Relaxed structures: Fm-3m Li2Te(110) on F-43m GaN(110)

1 cell of Li2Te(110) on 2 of GaN(110), with [1-10] along [001]; the film is strained by −1.9% and −1.9% in the plane and +1.1% along its normal. The learned potential PET-MAD placed the film on the substrate, for up to three pairs of terminations. DFT then relaxed up to 6 Å on each side of the interface, with the rest of the substrate held and the rest of the film rigid, and the same atoms of each slab alone.

The interface (24 Ga, 16 Li, 24 N and 8 Te atoms), relaxed in r2SCAN+rVV10:
72
Lattice="0 4.4965 0 -6.359 0 0 0 0 50.4" pbc="T T F"
N -6.356 3.362 7.308
N -3.177 3.362 7.308
Ga -4.767 2.466 7.536
Ga -1.588 2.466 7.536
Ga -6.357 0.015 8.866
Ga -3.178 0.015 8.866
N -4.768 1.116 8.906
N -1.588 1.116 8.906
Ga -4.768 2.258 10.518
Ga -1.589 2.258 10.518
N -6.358 3.382 10.491
N -3.179 3.382 10.491
Ga -3.179 0 12.084
Ga 0 0 12.084
N -4.769 1.124 12.084
N -1.59 1.124 12.084
Ga -4.769 2.248 13.674
Ga -1.59 2.248 13.674
N -3.179 3.372 13.674
N 0 3.372 13.674
Ga -3.179 0 15.263
Ga 0 0 15.263
N -4.769 1.124 15.263
N -1.59 1.124 15.263
Ga -4.769 2.248 16.853
Ga -1.59 2.248 16.853
N -3.179 3.372 16.853
N 0 3.372 16.853
Ga -3.179 0 18.443
Ga 0 0 18.443
N -4.769 1.124 18.443
N -1.59 1.124 18.443
Ga -4.775 2.247 20.032
Ga -1.585 2.247 20.032
N -3.18 3.365 20.019
N 0 3.374 20.034
Ga -3.18 0.009 21.575
Ga -0.001 0.003 21.623
N -4.772 1.128 21.62
N -1.589 1.128 21.62
Ga -4.787 2.256 23.238
Ga -1.575 2.256 23.238
N -3.181 3.347 23.17
N -0.001 3.373 23.224
Ga -3.181 0.193 24.502
Ga -0.002 0.078 24.764
N -4.754 1.119 24.795
N -1.608 1.119 24.795
Li -4.797 1.478 26.761
Li -1.567 1.478 26.761
Te -0.002 3.617 27.204
Te -3.182 1.488 29.185
Li -4.715 3.749 29.327
Li -1.65 3.749 29.326
Li -4.755 1.485 31.556
Li -1.609 1.486 31.554
Te -0.002 3.734 31.553
Te -3.182 1.486 33.87
Li -4.789 3.735 33.87
Li -1.576 3.734 33.872
Li -4.755 1.485 36.189
Li -1.609 1.486 36.187
Te -0.002 3.734 36.187
Te -3.182 1.486 38.503
Li -4.789 3.735 38.503
Li -1.576 3.734 38.505
Li -4.731 1.483 40.819
Li -1.645 1.486 40.825
Te -0.004 3.733 40.823
Li -4.619 3.735 42.947
Li -1.751 3.733 42.952
Te -3.186 1.484 43.14

The strained slab of Fm-3m Li2Te(110) alone (16 Li and 8 Te atoms), relaxed in r2SCAN+rVV10:
24
Lattice="0 4.4965 0 -6.359 0 0 0 0 30.24" pbc="T T F"
Te -0.004 3.735 7.009
Li -4.929 1.486 7.198
Li -1.438 1.488 7.2
Te -3.182 1.486 9.326
Li -4.818 3.736 9.326
Li -1.547 3.734 9.329
Li -4.753 1.487 11.647
Li -1.607 1.488 11.645
Te 0 3.736 11.645
Te -3.18 1.488 13.961
Li -4.787 3.736 13.961
Li -1.574 3.736 13.963
Li -4.753 1.487 16.28
Li -1.607 1.488 16.278
Te 0 3.736 16.278
Te -3.18 1.488 18.594
Li -4.787 3.736 18.595
Li -1.574 3.736 18.596
Li -4.729 1.485 20.91
Li -1.643 1.488 20.916
Te -0.002 3.734 20.915
Li -4.617 3.736 23.038
Li -1.749 3.734 23.043
Te -3.183 1.486 23.231
